Relaxed surfaces of Co3NiPt4 (P4mm)

Miller indices refer to the conventional cell with roughly a = 3.8 Å, c = 7.2 Å. A slab's termination, or an adsorbate's site, needn't be the most stable one. Unless it was free, the lattice is the bulk crystal's, which may come from another functional.

A (001) slab (12 Co, 4 Ni and 16 Pt atoms, net moment 32 μB), relaxed in r2SCAN with the first 16 atoms held:
32
Lattice="5.3953 0 0 0 5.3953 0 0 0 26.5888" pbc="T T F"
Co 1.349 1.349 10.44
Co 4.046 1.349 10.44
Co 1.349 4.046 10.44
Co 4.046 4.046 10.44
Pt 0 0 12.231
Pt 2.698 0 12.24
Pt 0 2.698 12.24
Pt 2.698 2.698 12.231
Pt 1.349 1.349 14.348
Pt 4.046 1.349 14.348
Pt 1.349 4.046 14.348
Pt 4.046 4.046 14.348
Ni 2.698 0 16.103
Ni 0 2.698 16.103
Co 0 0 16.19
Co 2.698 2.698 16.19
Pt 1.003 1.003 6.997
Pt 3.7 1.695 6.997
Pt 1.695 3.7 6.997
Pt 4.392 4.392 6.997
Ni 2.698 0 8.753
Ni 0 2.698 8.753
Co 0 0 9.045
Co 2.698 2.698 9.044
Co 1.284 1.284 17.682
Co 4.129 1.268 17.725
Co 1.268 4.129 17.725
Co 4.108 4.108 17.681
Pt 2.697 2.697 19.338
Pt 0 0 19.547
Pt 2.698 0 19.452
Pt 0 2.698 19.452

A (112) slab (15 Co, 5 Ni and 20 Pt atoms, net moment 40.3 μB), relaxed in r2SCAN with the first 8 atoms held:
40
Lattice="5.3953 0 0 0 9.0279 0 0 0 23.0746" pbc="T T F"
Co 1.349 4.623 11.447
Co 4.046 4.623 11.447
Pt 0 6.872 11.442
Pt 2.698 6.864 11.436
Pt 1.349 0.34 11.62
Pt 4.046 0.34 11.62
Co 0 2.623 11.639
Ni 2.698 2.553 11.587
Pt 0 1.009 7.125
Pt 2.698 1 7.113
Pt 1.352 3.457 7.23
Pt 4.043 3.457 7.23
Ni 2.698 5.598 7.309
Co 1.357 7.728 7.271
Co 4.038 7.728 7.271
Co 0 5.647 7.4
Co 1.365 6.187 9.287
Co 4.031 6.187 9.287
Pt 0 8.446 9.292
Pt 2.698 8.462 9.299
Ni 0 4.119 9.383
Co 2.698 4.191 9.449
Pt 1.349 1.927 9.471
Pt 4.047 1.927 9.471
Pt 0 5.291 13.596
Pt 2.698 5.271 13.587
Ni 0 0.965 13.724
Co 1.293 3.047 13.664
Co 4.102 3.047 13.664
Co 2.698 1.054 13.774
Pt 1.353 7.776 13.772
Pt 4.042 7.776 13.772
Co 1.348 1.566 15.647
Co 4.048 1.566 15.647
Pt 2.698 3.732 15.826
Co 0 8.531 15.817
Ni 2.698 8.462 15.809
Pt 0 3.74 15.853
Pt 1.35 6.19 15.951
Pt 4.045 6.19 15.951

A (111) slab (15 Co, 5 Ni and 20 Pt atoms, net moment 39.7 μB), relaxed in r2SCAN with the first 16 atoms held:
40
Lattice="5.3953 0 0 2.6976 7.7247 0 0 0 26.1454" pbc="T T F"
Pt 2.698 1.249 10.817
Pt 5.395 1.24 10.814
Co 4.046 6.816 11.452
Co 6.744 6.816 11.452
Ni 2.698 4.868 12.166
Co 5.395 4.949 12.196
Pt 1.349 2.753 12.817
Pt 4.046 2.753 12.817
Pt 2.698 0.298 13.341
Pt 5.395 0.307 13.345
Co 4.046 5.873 13.98
Co 6.744 5.873 13.98
Ni 5.395 3.926 14.693
Co 2.698 4.007 14.724
Pt 1.349 1.811 15.345
Pt 4.046 1.811 15.345
Ni 2.698 6.625 7.367
Co 5.395 6.669 7.42
Pt 4.041 4.522 7.726
Pt 6.75 4.522 7.726
Pt 2.698 2.12 8.226
Pt 5.395 2.154 8.255
Co 4.038 7.717 9.032
Co 6.753 7.717 9.032
Ni 5.395 5.734 9.643
Co 2.698 5.822 9.692
Pt 1.351 3.655 10.303
Pt 4.045 3.655 10.303
Pt 2.698 7.122 15.854
Pt 5.395 7.122 15.856
Co 4.037 4.986 16.509
Co 6.754 4.986 16.509
Ni 2.698 2.978 17.164
Co 5.395 3.026 17.179
Pt 1.348 0.893 17.933
Pt 4.047 0.893 17.933
Pt 5.395 6.25 18.437
Pt 2.698 6.26 18.444
Co 4.037 4.136 18.737
Co 6.754 4.136 18.737

A (113) slab (18 Co, 6 Ni and 24 Pt atoms, net moment 48 μB), relaxed in r2SCAN with the first 20 atoms held:
48
Lattice="5.3953 0 0 2.6976 10.8577 0 0 0 24.6021" pbc="T T F"
Pt 1.349 2.629 10.299
Pt 4.046 2.629 10.299
Ni 2.698 4.804 10.707
Co 5.395 4.862 10.772
Co 4.046 6.86 10.982
Co 6.744 6.86 10.982
Pt 2.698 9.059 11.418
Pt 5.395 9.065 11.425
Pt 1.349 0.618 12.097
Pt 4.046 0.618 12.097
Ni 5.395 2.793 12.505
Co 2.698 2.851 12.57
Co 1.349 4.849 12.781
Co 4.046 4.849 12.781
Pt 5.395 7.048 13.216
Pt 2.698 7.054 13.223
Pt 4.046 9.465 13.895
Pt 6.744 9.465 13.895
Ni 2.698 0.782 14.304
Co 5.395 0.84 14.369
Ni 2.68 8.919 7.252
Co 5.383 8.923 7.359
Co 1.351 0.046 7.471
Co 4.058 0.051 7.463
Pt 5.384 2.265 7.836
Pt 2.686 2.269 7.851
Pt 1.335 4.639 8.467
Pt 4.05 4.638 8.463
Ni 5.389 6.756 8.863
Co 2.695 6.74 8.964
Co 3.98 8.742 9.21
Co 6.798 8.741 9.216
Pt 2.699 0.174 9.626
Pt 5.396 0.208 9.646
Co 1.389 2.857 14.617
Co 3.996 2.854 14.621
Pt 2.693 5.088 15.003
Pt 5.39 5.067 14.992
Pt 4.035 7.497 15.819
Pt 6.731 7.496 15.819
Ni 2.657 9.685 16.055
Co 5.383 9.739 16.081
Co 1.351 0.924 16.287
Co 4.039 0.926 16.29
Pt 2.69 2.986 16.886
Pt 5.387 2.991 16.858
Pt 1.338 5.322 17.384
Pt 4.042 5.324 17.388
